Relaxed surfaces of Tl2MnGeTe4 (I-42m)

Miller indices refer to the conventional cell with roughly a = 8.4 Å, c = 7.0 Å. A slab's termination, or an adsorbate's site, needn't be the most stable one. Unless it was free, the lattice is the bulk crystal's, which may come from another functional.

A (112) slab (8 Ge, 8 Mn, 32 Te and 16 Tl atoms), relaxed in r2SCAN+rVV10 with the first 26 atoms held:
64
Lattice="11.9548 0 0 0 13.8195 0 0 0 26.3943" pbc="T T F"
Te 5.977 6.066 11.143
Te 5.977 12.975 11.143
Tl 2.989 0.892 12.261
Tl 8.966 0.892 12.261
Tl 2.989 7.802 12.261
Tl 8.966 7.802 12.261
Te 2.048 4.4 12.353
Te 9.907 4.4 12.353
Te 2.048 11.31 12.353
Te 9.907 11.31 12.353
Te 5.977 2.523 13.197
Te 5.977 9.432 13.197
Ge 0 5.217 13.761
Mn 5.977 5.217 13.761
Ge 0 12.126 13.761
Mn 5.977 12.126 13.761
Te 0 0.895 14.141
Te 0 7.804 14.141
Tl 2.989 2.631 15.26
Tl 8.966 2.631 15.26
Tl 2.989 9.541 15.26
Tl 8.966 9.541 15.26
Te 3.93 6.139 15.352
Te 8.025 6.139 15.352
Te 3.93 13.049 15.352
Te 8.025 13.049 15.352
Te 5.977 6.102 6.754
Ge 0 1.753 7.757
Ge 0 8.618 7.812
Mn 5.977 3.768 7.859
Te 0 4.336 8.08
Te 0 11.221 8.125
Mn 5.977 7.733 8.817
Tl 2.913 5.85 9.005
Tl 9.042 5.85 9.005
Te 3.923 2.703 9.317
Te 8.032 2.703 9.317
Tl 2.784 12.663 9.281
Tl 9.171 12.663 9.281
Te 3.939 9.503 9.388
Te 8.016 9.503 9.388
Te 0 0.891 10.238
Te 0 7.747 10.271
Mn 0 3.581 10.698
Mn 0 10.407 10.722
Ge 5.977 3.43 10.76
Ge 5.977 10.38 10.768
Ge 5.977 0.559 16.221
Te 0 4.198 16.163
Te 0 11.12 16.185
Mn 0 0.007 16.648
Mn 0 6.896 16.65
Ge 5.977 6.979 16.796
Te 5.977 9.515 17.057
Te 5.977 2.828 17.443
Tl 2.648 11.642 18.221
Tl 9.307 11.642 18.221
Tl 2.795 4.867 18.283
Tl 9.16 4.867 18.283
Te 1.42 8.118 18.569
Te 10.535 8.118 18.569
Te 1.419 1.022 18.652
Te 10.536 1.022 18.652
Te 5.977 5.655 19.003
